Relaxed structures from a DFT study of interstitial H near the interface of HfO2/SiO2 on Si0.75Ge0.25(001) strained to Si

They can include metastable forms and reference structures, such as a clean host or a free molecule. Learned potentials proposed many of the starting structures, and made any amorphous part.

A periodic cell (Ge22H5Hf33O130Si100, charge -1), relaxed in r2SCAN:
290
Lattice="10.8885 0 0 0 10.8885 0 1.0626 -0.3853 38.1647" pbc="T T T"
O 8.305 8.142 0.127
Si 4.08 3.824 0.211
Si 9.478 9.273 0.227
Si 1.646 1.768 0.28
Si 2.011 7.037 0.305
Si 4.024 9.426 0.332
Si 8.97 3.562 0.438
H 0.766 4.375 0.353
Si 7.179 7.007 0.414
Si 7.45 1.744 0.516
Ge 0.21 3.191 1.374
Si 0.237 8.102 1.507
Ge 2.749 0.061 1.601
Si 3.075 5.469 1.635
Ge 5.575 8.215 1.645
Si 8.582 0.08 1.675
Si 5.662 2.745 1.651
Ge 8.236 5.382 1.748
Si 4.262 1.357 2.972
Si 9.796 6.75 2.96
Si 1.475 9.493 3.006
Ge 7.057 9.625 2.964
Si 9.916 1.438 3.061
Ge 1.597 4.196 3.059
Si 4.339 6.785 3.094
Si 6.904 4.06 3.171
Ge 8.401 8.139 4.35
Si 0.198 -0.027 4.444
Si 5.623 0.027 4.373
Ge 2.912 2.692 4.415
Si 8.389 2.676 4.388
Si 2.904 8.172 4.368
Si 0.2 5.487 4.452
Si 5.633 5.454 4.526
Si 6.989 1.373 5.733
Si 1.559 1.315 5.821
Si 4.244 4.09 5.805
Si 9.724 4.072 5.779
Si 1.554 6.843 5.768
Si 7.036 6.808 5.827
Si 4.285 9.527 5.762
Si 9.736 9.513 5.77
Ge 8.342 -0.01 7.129
Ge 5.615 2.702 7.143
Si 2.96 0.012 7.171
Si 0.2 2.711 7.162
Ge 2.889 5.468 7.173
Si 8.406 5.451 7.174
Ge 11.057 8.142 7.176
Si 5.651 8.176 7.167
Si 9.725 1.35 8.527
Ge 6.994 4.103 8.547
Si 4.308 6.803 8.55
Si 4.289 1.354 8.582
Si 1.531 4.084 8.556
Si 9.718 6.782 8.602
Ge 1.566 9.545 8.554
Si 7.001 9.523 8.56
Si 5.683 0.013 9.936
Si 11.032 -0.012 9.913
Si 2.943 2.774 9.902
Si 5.626 5.452 9.948
Si 8.354 8.17 9.943
Ge 8.353 2.682 9.954
Si 11.086 5.429 9.955
Ge 2.956 8.154 9.965
Si 1.546 1.381 11.138
Si 9.695 4.094 11.291
Si 1.555 6.785 11.335
Si 6.978 6.816 11.29
Si 4.364 9.547 11.293
Si 6.995 1.326 11.401
Si 4.302 4.096 11.36
Si 9.69 9.528 11.355
Ge 2.949 0.09 12.515
Ge 11.051 2.643 12.555
Si 2.97 5.513 12.711
Ge 8.326 5.46 12.695
Si 11.09 8.164 12.687
Si 8.332 -0.039 12.805
Si 5.654 2.714 12.766
Ge 5.675 8.176 12.753
Ge 1.558 4.053 13.898
Si 1.637 9.579 13.887
Si 4.281 1.313 14.083
Si 9.763 1.303 14.077
Si 9.736 6.831 14.083
Si 6.978 4.087 14.165
Si 4.231 6.893 14.192
Ge 7.028 9.507 14.355
Si 2.637 2.483 15.24
Si 10.911 5.196 15.239
Si 0.541 0.162 15.311
Si 8.706 2.957 15.326
Si 3.252 8.751 15.361
Si 5.047 10.399 15.409
Si 5.836 5.743 15.451
Si 8.245 7.816 15.629
O 1.568 1.357 15.767
O 9.81 4.087 15.82
O 7.059 6.731 15.909
H 0.788 5.808 16.348
O 3.072 3.284 16.589
O 8.166 2.187 16.67
O 11.181 10.232 16.724
H 5.281 -0.059 16.819
O 2.47 8.633 16.84
O 5.11 5.391 16.875
O 8.896 8.06 17.13
Si 1.271 9.347 17.688
Si 2.597 3.364 18.128
O 6.474 3.542 18.077
Si 7.859 2.706 18.166
O 1.07 3.955 18.243
O 10.029 5.894 18.174
Si 5.31 4.645 18.282
Si 9.783 7.485 18.364
O 11.216 8.235 18.395
O 9.228 3.449 18.669
O 2.689 1.888 18.759
O 3.825 4.208 18.806
Si 10.505 4.472 18.812
O 1.955 10.248 18.851
O 7.453 1.485 19.123
O 5.94 5.578 19.452
Si 2.063 0.741 19.689
O 9 7.729 19.797
O 0.563 1.268 20.054
O 6.666 10.062 20.146
Si 7.53 0.538 20.413
O 10.734 4.72 20.385
O 9.125 0.247 20.61
O 2.922 0.557 21.043
Si 6.388 5.185 20.96
Si 10.388 1.026 21.219
O 7.832 4.527 21.233
Si 9.198 7.984 21.387
Hf 5.999 8.791 21.474
O 5.286 4.151 21.593
O 6.387 6.655 21.669
O 10.368 8.947 21.748
O 7.07 1.208 21.802
O 3.251 5.75 21.819
Hf 9.718 4.457 21.987
O 4.145 8.223 22.031
O 10.03 2.41 22.063
O 9.325 6.574 22.241
O 7.859 8.565 22.218
O 2.854 3.133 22.323
Si 3.889 4.358 22.346
O 1.548 7.688 22.31
O 11.043 0.273 22.5
Si 3.013 7.178 22.525
O 5.39 10.271 22.735
Hf 3.148 1.025 22.949
O 11.293 4.808 23.303
Hf 0.692 9.227 23.285
O 2.584 9.944 23.45
Hf 7.585 6.632 23.492
Hf 6.579 0.844 23.692
O 4.905 1.954 23.739
O 1.59 1.806 23.891
O 3.84 4.595 24.003
O 6.471 5.003 23.969
Hf 10.435 1.532 24.122
O 8.861 4.859 24.11
O 8.409 1.974 24.161
O 3.349 7.202 24.2
O 5.881 7.613 24.192
Hf 1.846 3.821 24.33
Hf 4.438 9.189 24.285
O 11.464 7.821 24.819
Hf 10.431 6.026 24.892
O 8.734 7.45 24.943
O 10.634 10.591 24.891
O 6.221 10.142 25.049
Hf 5.041 5.917 25.135
O 3.717 0.331 25.207
Hf 7.502 3.601 25.165
O 11.001 3.069 25.414
O 1.383 5.474 25.622
O 6.583 1.666 25.7
Hf 4.544 2.192 25.877
O 2.72 3.003 26.052
O 5.588 4.006 26.077
Hf 2.158 7.311 26.168
O 3.717 8.767 26.186
O 6.705 6.265 26.469
O 3.763 6.019 26.658
O 8.6 9.767 26.679
O 9.795 5.992 26.765
Hf 6.813 -0.248 26.916
Hf 8.301 7.583 26.939
Hf 10.52 10.412 26.949
O 1.455 0.768 26.994
O 1.282 9.113 27.023
O 8 3.753 27.054
Hf 3.017 10.467 27.06
O 9.924 1.447 27.182
Hf 0.942 2.708 27.317
O 4.697 0.877 27.499
O 6.493 8.806 27.703
Hf 6.516 4.911 28.042
O 1.954 6.902 28.226
O 9.974 7.944 28.173
O 7.272 1.134 28.34
O 10.393 3.912 28.352
Hf 8.883 2.491 28.534
O 2.247 3.785 28.466
O 4.913 3.663 28.594
Hf 3.384 5.464 28.647
O 8.024 6.173 28.698
Hf 9.956 5.849 28.912
O 5.231 6.38 28.995
O 2.765 9.728 29.021
O 10.62 10.331 29.026
Hf 0.832 8.506 29.139
Hf 5.608 1.884 29.36
O 0.922 1.865 29.484
Hf 5.771 8.32 29.538
O 7.308 3.472 29.552
O 5.425 10.486 29.802
O 3.736 1.511 30.028
O 11.072 6.927 30.261
O 9.282 1.877 30.421
Hf 2.355 2.963 30.353
O 2.909 5.101 30.525
O 7.389 8.199 30.51
Hf 10.9 0.485 30.74
Hf 3.622 10.369 30.665
O 9.54 4.663 30.887
O 4.4 8.469 31.018
O 0.897 9.355 31.043
O 5.85 2.518 31.38
Hf 7.932 3.245 31.556
O 1.954 0.858 31.72
O 1.052 3.682 31.798
Si 10.573 4.492 32.113
Si 7.71 8.398 32.083
O 3.498 3.375 32.216
O 7.074 4.932 32.223
O 9.168 7.831 32.348
Hf 11.161 7.864 32.314
O 9.879 0.095 32.426
O 2.388 7.21 32.391
O 7.465 9.947 32.445
Hf 2.511 5.181 32.613
Si 4.835 2.605 32.664
O 7.795 1.694 32.76
O 11.231 5.805 32.771
O 3.206 9.841 32.823
O 6.49 7.591 32.887
O 4.269 1.109 32.998
Si 8.402 0.24 33.072
Si 2.75 0.483 33.118
O 4.716 5.944 33.073
Hf 4.048 7.951 33.101
O 9.75 3.564 33.198
Si 6.365 5.938 33.238
O 5.443 3.322 33.991
O 11.186 8.718 34.093
O 1.909 0.809 34.41
O 2.443 5.208 34.559
O 8.245 0.052 34.688
O 7.161 5.857 34.654
Si 9.96 3.42 34.88
O 3.403 7.626 34.94
O 11.492 2.88 35.212
O 8.762 2.483 35.389
O 3.474 2.572 35.431
O 9.606 4.916 35.36
O 9.251 7.468 35.386
Si 5.106 2.801 35.529
Si 10.75 8.132 35.534
O 6.171 1.551 35.629
Si 1.955 1.962 35.568
Si 8.472 6.064 35.614
Si 2.445 6.456 35.592
Si 7.779 1.219 35.713
O 11.817 6.962 35.862
O 5.469 3.799 36.765
O 10.816 9.195 36.781
O 1.92 1.192 36.984
O 2.904 5.896 37.03
O 7.87 5.983 37.112
O 8.076 0.738 37.211
H 10.333 3.667 37.245
H 5.729 9.636 37.293
O 3.995 7.928 38.003
O 4.093 2.2 38.123

A periodic cell (Ge22H5Hf33O130Si100, net moment 1 μB), relaxed in r2SCAN:
290
Lattice="10.8885 0 0 0 10.8885 0 1.0626 -0.3853 38.1647" pbc="T T T"
O 2.843 2.769 0.057
O 8.318 8.125 0.101
Si 4.052 3.863 0.239
Si 9.463 9.28 0.215
Si 4.074 9.386 0.297
Si 1.611 1.742 0.357
Si 7.207 6.98 0.414
Si 1.998 7.073 0.358
Si 7.503 1.797 0.514
Si 9.139 3.558 0.51
Si 0.235 8.154 1.52
Ge 2.839 0.054 1.562
Si 5.677 2.775 1.616
Ge 5.594 8.179 1.641
Si 8.514 0.05 1.655
Ge 8.305 5.39 1.741
Si 3.078 5.502 1.659
Ge 0.074 2.75 1.775
Si 4.301 1.379 2.953
Ge 1.56 4.208 3.013
Si 9.807 6.79 2.974
Si 1.522 9.527 2.988
Ge 7.022 9.611 2.988
Si 6.915 4.091 3.143
Si 4.342 6.808 3.125
Si 9.773 1.29 3.188
Si 5.616 0.044 4.382
Ge 2.937 2.734 4.367
Si 8.348 2.711 4.421
Si 0.202 5.51 4.441
Si 2.914 8.199 4.373
Ge 8.406 8.156 4.359
Si 0.265 -0.042 4.478
Si 5.655 5.477 4.518
Si 1.593 1.368 5.813
Si 6.982 1.37 5.756
Si 4.265 4.107 5.789
Si 9.733 4.094 5.78
Si 7.044 6.83 5.832
Si 1.57 6.854 5.759
Si 4.286 9.549 5.772
Si 9.748 9.519 5.779
Ge 8.361 0.004 7.134
Ge 5.617 2.718 7.143
Si 2.97 0.044 7.167
Si 0.211 2.733 7.156
Ge 2.91 5.482 7.16
Si 8.414 5.473 7.169
Ge 11.074 8.147 7.172
Si 5.659 8.194 7.163
Si 9.741 1.37 8.523
Si 1.546 4.105 8.545
Ge 7.003 4.121 8.539
Si 4.321 6.819 8.543
Ge 1.574 9.568 8.543
Si 4.299 1.371 8.585
Si 9.728 6.798 8.598
Si 7.011 9.536 8.558
Si 5.696 0.028 9.928
Si 11.04 0.003 9.906
Ge 8.363 2.698 9.944
Si 2.952 2.793 9.894
Si 11.099 5.447 9.945
Si 5.635 5.47 9.94
Si 8.365 8.183 9.937
Ge 2.967 8.173 9.952
Si 1.558 1.395 11.127
Si 9.706 4.111 11.28
Si 1.565 6.804 11.323
Si 6.989 6.829 11.283
Si 9.699 9.543 11.347
Si 4.378 9.56 11.283
Si 7.006 1.341 11.392
Si 4.313 4.112 11.352
Ge 2.962 0.103 12.502
Ge 11.061 2.656 12.54
Si 2.981 5.531 12.698
Ge 8.338 5.472 12.686
Ge 5.686 8.188 12.744
Si 11.099 8.178 12.676
Si 8.341 -0.026 12.794
Si 5.664 2.728 12.755
Ge 1.568 4.068 13.881
Si 1.649 9.592 13.873
Si 4.292 1.326 14.07
Si 9.775 1.314 14.062
Si 9.748 6.844 14.073
Si 6.988 4.098 14.154
Si 4.24 6.907 14.181
Ge 7.039 9.52 14.347
Si 2.646 2.496 15.224
Si 10.923 5.206 15.227
Si 0.551 0.172 15.299
Si 8.717 2.965 15.313
Si 3.262 8.764 15.349
Si 5.844 5.753 15.441
Si 5.057 10.413 15.397
Si 8.257 7.827 15.62
O 1.574 1.371 15.745
O 9.822 4.096 15.803
O 7.067 6.744 15.889
H 0.803 5.816 16.334
O 3.079 3.296 16.572
O 8.179 2.189 16.653
O 11.193 10.242 16.709
H 5.293 -0.042 16.805
O 2.478 8.641 16.823
O 5.121 5.401 16.864
O 8.905 8.063 17.12
Si 1.279 9.354 17.677
Si 2.606 3.366 18.113
O 6.484 3.544 18.052
Si 7.866 2.706 18.151
O 1.078 3.956 18.231
O 10.043 5.894 18.157
Si 5.319 4.645 18.266
Si 9.795 7.484 18.352
O 11.224 8.241 18.381
O 2.703 1.888 18.737
O 9.235 3.451 18.654
O 3.834 4.21 18.791
Si 10.512 4.472 18.797
O 1.966 10.251 18.84
O 7.457 1.487 19.109
O 5.949 5.571 19.443
Si 2.081 0.746 19.676
O 9.011 7.715 19.787
O 0.581 1.277 20.041
O 6.682 10.053 20.122
Si 7.547 0.528 20.39
O 10.736 4.719 20.373
O 9.144 0.24 20.573
O 2.938 0.563 21.031
Si 6.386 5.172 20.952
Si 10.399 1.02 21.195
O 7.832 4.521 21.233
Si 9.202 7.971 21.378
Hf 6.005 8.78 21.444
O 5.287 4.137 21.586
O 6.378 6.639 21.667
O 10.365 8.941 21.741
O 7.099 1.189 21.788
O 3.255 5.738 21.824
O 10.031 2.4 22.046
Hf 9.721 4.448 21.972
O 4.153 8.214 22.04
O 9.333 6.564 22.239
O 7.857 8.546 22.201
O 2.849 3.128 22.321
Si 3.894 4.344 22.345
O 1.552 7.681 22.3
O 11.05 0.268 22.481
Si 3.015 7.169 22.521
O 5.42 10.244 22.715
Hf 3.153 1.024 22.943
O 11.29 4.796 23.298
Hf 0.698 9.223 23.267
O 2.589 9.941 23.435
Hf 7.58 6.615 23.476
Hf 6.596 0.827 23.672
O 4.929 1.94 23.709
O 1.586 1.802 23.893
O 3.849 4.571 24.008
O 6.465 4.986 23.979
Hf 10.434 1.528 24.092
O 8.854 4.847 24.106
O 8.411 1.973 24.156
O 3.342 7.187 24.198
O 5.881 7.591 24.195
Hf 1.848 3.812 24.322
Hf 4.441 9.179 24.265
O 11.454 7.818 24.806
Hf 10.425 6.016 24.876
O 8.723 7.436 24.936
O 10.637 10.594 24.882
O 6.213 10.126 25.042
Hf 5.042 5.911 25.131
O 3.715 0.326 25.196
Hf 7.497 3.586 25.162
O 10.988 3.063 25.407
O 1.373 5.472 25.615
O 6.578 1.656 25.693
Hf 4.525 2.19 25.834
O 2.698 3.015 26.073
O 5.584 4.007 26.111
Hf 2.141 7.317 26.146
O 3.71 8.754 26.175
O 6.691 6.268 26.484
O 3.747 6.013 26.651
O 8.6 9.76 26.672
O 9.787 5.984 26.759
Hf 6.798 -0.253 26.896
Hf 8.293 7.581 26.925
Hf 10.517 10.411 26.927
O 1.453 0.769 27.016
O 1.271 9.111 27.017
Hf 3.031 10.47 27.035
O 7.992 3.744 27.06
O 9.925 1.445 27.187
Hf 0.927 2.707 27.287
O 4.706 0.889 27.504
O 6.512 8.796 27.715
Hf 6.505 4.902 28.039
O 1.924 6.885 28.211
O 9.969 7.929 28.176
O 7.267 1.114 28.347
O 10.38 3.9 28.365
Hf 8.866 2.482 28.517
O 2.212 3.792 28.49
Hf 3.385 5.46 28.59
O 4.87 3.705 28.662
O 8.019 6.151 28.707
Hf 9.952 5.847 28.887
O 5.204 6.395 28.993
O 2.762 9.692 29.015
O 10.611 10.317 29.027
Hf 0.829 8.497 29.12
Hf 5.586 1.868 29.317
O 0.918 1.848 29.517
Hf 5.758 8.323 29.524
O 7.285 3.451 29.551
O 5.391 10.461 29.808
O 3.718 1.483 30.04
Hf 2.352 2.937 30.326
O 11.055 6.929 30.28
O 9.267 1.868 30.426
O 2.881 5.171 30.521
O 7.358 8.187 30.534
Hf 10.878 0.468 30.729
Hf 3.585 10.348 30.657
O 9.531 4.646 30.926
O 0.918 9.346 31.044
O 4.397 8.456 31.059
O 5.852 2.468 31.388
Hf 7.918 3.22 31.529
O 1.937 0.843 31.757
O 1.085 3.7 31.794
Si 10.593 4.49 32.121
Si 7.679 8.384 32.1
O 3.524 3.404 32.2
O 7.037 4.903 32.221
Hf 11.129 7.868 32.287
O 9.854 0.044 32.413
O 2.393 7.239 32.441
O 9.138 7.814 32.374
Hf 2.557 5.23 32.465
O 7.426 9.928 32.49
Si 4.838 2.6 32.66
O 7.82 1.698 32.791
O 11.273 5.802 32.781
O 6.453 7.562 32.91
O 3.219 9.84 32.876
Si 8.393 0.224 33.078
Si 2.737 0.478 33.143
O 4.238 1.137 33.06
O 4.674 5.918 33.105
Hf 4.081 7.979 33.09
O 9.814 3.562 33.239
Si 6.342 5.901 33.246
O 5.436 3.326 33.999
O 11.162 8.725 34.083
O 1.896 0.783 34.457
O 8.268 0.039 34.702
O 2.382 5.188 34.661
O 7.165 5.814 34.652
Si 10.004 3.434 34.894
H 1.778 4.503 35.011
O 3.424 7.586 34.967
O 11.612 2.994 35.223
O 8.876 2.445 35.433
O 9.63 4.91 35.418
O 9.229 7.46 35.382
O 3.497 2.541 35.473
Si 5.138 2.795 35.533
Si 10.707 8.165 35.519
O 6.231 1.578 35.645
Si 1.988 1.923 35.609
Si 8.464 6.05 35.621
Si 7.836 1.212 35.727
Si 2.427 6.547 35.681
O 11.79 7.003 35.876
O 5.445 3.79 36.784
O 10.781 9.226 36.768
O 1.872 1.231 37.053
O 2.805 5.886 37.1
O 7.856 5.971 37.116
O 8.125 0.746 37.229
H 5.776 9.568 37.243
H 10.687 3.6 37.345
O 4.014 7.905 37.976

A periodic cell (Ge22H5Hf33O130Si100, charge -1), relaxed in r2SCAN:
290
Lattice="10.8885 0 0 0 10.8885 0 1.0626 -0.3853 38.1647" pbc="T T T"
O 2.953 2.708 0.249
Si 4.145 3.82 0.243
O 8.455 8.081 0.184
Si 9.594 9.245 0.209
Si 7.744 1.799 0.445
Si 9.383 3.546 0.443
Si 7.345 6.926 0.432
Si 2.131 7.12 0.372
Si 4.274 9.372 0.398
Si 1.881 1.514 0.547
Si 5.851 2.731 1.555
Si 3.19 5.488 1.648
Si 0.38 8.17 1.564
Si 8.643 0.023 1.657
Ge 8.503 5.335 1.72
Ge 5.762 8.11 1.708
Ge 0.239 2.649 1.759
Ge 3.105 10.851 1.796
Si 4.539 1.379 3.036
Ge 1.692 4.157 2.995
Si 9.958 6.766 2.986
Ge 7.168 9.584 3.016
Si 7.082 4.041 3.11
Si 4.46 6.751 3.15
Si 1.662 9.475 3.088
Si 9.899 1.253 3.203
Ge 3.086 2.72 4.386
Si 8.478 2.672 4.45
Si 0.34 5.455 4.448
Si 3.045 8.129 4.443
Ge 8.548 8.124 4.382
Si 5.793 0.006 4.455
Si 5.802 5.412 4.515
Si 0.386 10.824 4.529
Si 1.729 1.35 5.834
Si 7.136 1.334 5.818
Si 4.403 4.075 5.818
Si 9.859 4.061 5.801
Si 1.692 6.785 5.804
Si 7.167 6.79 5.838
Si 4.416 9.512 5.809
Si 9.874 9.482 5.819
Si 3.084 0.005 7.198
Ge 8.496 -0.04 7.193
Si 0.332 2.7 7.188
Ge 5.734 2.675 7.181
Ge 3.039 5.432 7.206
Si 8.525 5.433 7.193
Ge 0.303 8.097 7.204
Si 5.779 8.148 7.195
Si 4.401 1.336 8.619
Si 9.862 1.338 8.569
Si 1.656 4.066 8.584
Ge 7.108 4.089 8.57
Si 4.429 6.787 8.584
Si 9.828 6.761 8.628
Ge 1.679 9.531 8.571
Si 7.12 9.497 8.594
Si 3.047 2.749 9.938
Si 5.789 -0.012 9.96
Si 11.146 -0.041 9.951
Ge 8.457 2.662 9.977
Si 0.305 5.406 9.976
Si 5.734 5.428 9.981
Ge 3.061 8.139 9.988
Si 8.46 8.141 9.975
Si 1.65 1.357 11.176
Si 9.79 4.078 11.313
Si 7.077 6.793 11.322
Si 4.462 9.533 11.316
Si 7.088 1.306 11.423
Si 4.399 4.075 11.391
Si 1.648 6.768 11.352
Si 9.786 9.503 11.385
Ge 3.05 0.069 12.553
Ge 11.129 2.616 12.574
Ge 8.417 5.433 12.726
Si 3.05 5.491 12.731
Si 11.175 8.129 12.714
Si 8.41 -0.068 12.823
Si 5.74 2.687 12.797
Ge 5.755 8.153 12.77
Ge 1.623 4.038 13.912
Si 1.716 9.555 13.898
Si 4.361 1.301 14.132
Si 9.824 1.285 14.092
Si 9.811 6.808 14.12
Si 7.049 4.071 14.189
Si 4.294 6.888 14.202
Ge 7.09 9.486 14.371
Si 0.592 0.126 15.309
Si 2.682 2.462 15.263
Si 10.979 5.166 15.279
Si 8.759 2.928 15.356
Si 3.307 8.735 15.399
Si 5.117 10.376 15.447
Si 5.877 5.724 15.463
Si 8.291 7.796 15.642
O 1.624 1.314 15.754
O 9.88 4.046 15.832
O 7.108 6.704 15.913
H 0.864 5.767 16.384
O 3.043 3.278 16.613
O 8.185 2.155 16.677
O 11.208 10.184 16.701
H 5.377 -0.096 16.855
O 5.096 5.388 16.855
O 2.503 8.61 16.857
O 8.922 8.075 17.129
Si 1.285 9.317 17.701
O 6.441 3.528 18
O 10.008 5.883 18.145
Si 7.82 2.691 18.167
Si 2.554 3.357 18.155
O 1.03 3.952 18.266
Si 5.282 4.626 18.265
Si 9.782 7.472 18.378
O 11.229 8.201 18.393
O 9.179 3.45 18.665
O 2.635 1.881 18.775
O 3.796 4.204 18.796
Si 10.458 4.471 18.831
O 1.942 10.244 18.847
O 7.373 1.487 19.119
O 5.911 5.55 19.428
Si 2.003 0.733 19.709
O 8.972 7.719 19.78
O 11.374 1.234 20.033
O 6.563 10.063 20.13
Si 7.441 0.527 20.413
O 10.65 4.738 20.396
O 9.039 0.243 20.583
Si 6.285 5.18 20.965
O 2.849 0.547 21.058
Si 10.301 1.018 21.206
O 7.723 4.512 21.238
Si 9.105 7.984 21.383
Hf 5.878 8.807 21.48
O 5.162 4.161 21.575
O 6.273 6.66 21.643
O 10.261 8.961 21.745
O 6.982 1.195 21.798
O 3.128 5.748 21.81
O 9.93 2.409 22.029
Hf 9.607 4.451 21.996
O 4.02 8.221 21.969
O 9.219 6.573 22.228
O 7.753 8.564 22.18
O 2.739 3.127 22.305
Si 3.766 4.357 22.343
O 1.43 7.692 22.298
O 10.953 0.281 22.49
Si 2.897 7.185 22.505
O 5.269 10.287 22.726
Hf 3.044 1.037 22.973
O 11.175 4.809 23.293
Hf 11.473 9.236 23.287
O 2.477 9.945 23.446
Hf 7.458 6.642 23.475
Hf 6.464 0.857 23.696
O 4.801 1.98 23.729
O 1.472 1.813 23.89
O 3.71 4.592 23.999
O 6.337 5.02 23.955
Hf 10.315 1.534 24.12
O 8.288 1.995 24.143
O 8.735 4.872 24.08
O 5.755 7.639 24.146
O 3.238 7.211 24.179
Hf 1.715 3.826 24.343
Hf 4.321 9.207 24.289
O 11.352 7.836 24.808
Hf 10.308 6.057 24.858
O 8.603 7.483 24.9
O 10.486 10.589 24.871
O 6.089 10.165 25.042
Hf 7.374 3.623 25.149
Hf 4.897 5.939 25.128
O 3.602 0.362 25.184
O 10.868 3.063 25.403
O 1.25 5.488 25.609
O 6.46 1.687 25.698
Hf 4.416 2.223 25.878
O 2.589 3.013 26.058
O 5.458 4.029 26.066
Hf 2.048 7.307 26.176
O 3.589 8.788 26.17
O 6.544 6.304 26.424
O 3.643 6.026 26.676
O 9.636 6.007 26.702
O 8.434 9.802 26.65
Hf 6.663 -0.217 26.926
O 1.292 0.767 26.926
Hf 8.139 7.625 26.899
Hf 10.365 10.409 26.938
O 7.854 3.802 27.034
O 1.158 9.125 26.995
Hf 2.862 10.487 27.041
O 9.759 1.443 27.191
Hf 0.81 2.715 27.333
O 4.541 0.912 27.499
O 6.326 8.835 27.694
Hf 6.339 4.949 28.009
O 9.847 8.001 28.072
O 1.833 6.927 28.225
O 10.255 3.929 28.286
O 7.101 1.15 28.358
Hf 8.721 2.533 28.51
O 2.094 3.843 28.462
O 4.729 3.688 28.574
O 7.865 6.238 28.605
Hf 3.233 5.496 28.75
Hf 9.802 5.888 28.82
O 5.1 6.398 29.006
O 2.644 9.756 28.983
O 10.488 10.341 29.012
Hf 11.602 8.536 29.095
Hf 5.412 1.915 29.349
O 0.848 1.849 29.393
O 7.092 3.474 29.51
Hf 5.614 8.357 29.542
O 5.249 10.478 29.831
O 3.563 1.517 30.067
O 10.912 6.972 30.192
O 9.167 1.948 30.383
Hf 2.201 3.024 30.351
O 7.268 8.262 30.456
O 9.217 4.801 30.62
O 2.76 5.063 30.612
Hf 10.79 0.548 30.681
Hf 3.442 10.36 30.688
O 4.194 8.423 31.01
O 0.875 9.368 30.991
O 5.613 2.629 31.389
Hf 7.685 3.28 31.524
O 11.547 3.696 31.476
O 1.746 0.876 31.832
Si 10.254 4.59 31.817
Si 7.616 8.468 32.022
O 9.755 0.097 32.306
O 6.96 4.974 32.264
Hf 11.068 7.899 32.252
O 9.093 7.963 32.28
O 3.198 3.326 32.368
O 7.321 10.006 32.401
O 10.88 5.833 32.624
O 2.135 7.014 32.556
O 7.639 1.7 32.725
Si 4.608 2.597 32.681
O 3.02 9.788 32.813
O 4.145 1.044 32.884
O 9.339 3.733 32.901
Hf 1.988 4.924 32.94
O 6.48 7.644 32.865
Si 8.306 0.264 32.982
Hf 3.816 7.82 33.069
Si 2.629 0.437 33.154
O 4.705 6.014 33.169
Si 6.315 6.038 33.261
O 5.271 3.222 34.033
O 11.589 3.76 34.125
O 11.114 8.724 34.07
Si 10.047 3.645 34.441
O 8.381 0.031 34.603
O 2.089 0.766 34.616
O 2.688 5.266 34.708
O 7.049 5.958 34.717
O 3.336 7.775 35.024
O 9.607 2.269 35.152
O 9.371 4.836 35.295
O 9.228 7.459 35.434
Si 5.512 2.655 35.547
Si 10.739 8.104 35.498
Si 8.401 1.289 35.599
O 6.991 2.065 35.613
Si 8.395 6.079 35.607
Si 2.477 6.542 35.65
O 4.379 1.509 35.745
O 11.781 6.9 35.8
Si 2.755 1.489 35.919
H 2.23 2.846 36.05
O 5.434 3.72 36.795
O 10.879 9.153 36.775
O 8.624 0.771 37.11
O 2.844 6.009 37.144
O 2.418 0.603 37.247
O 7.897 5.976 37.161
H 10.915 3.554 37.257
H 5.981 9.637 37.393
O 4.193 7.938 38.063
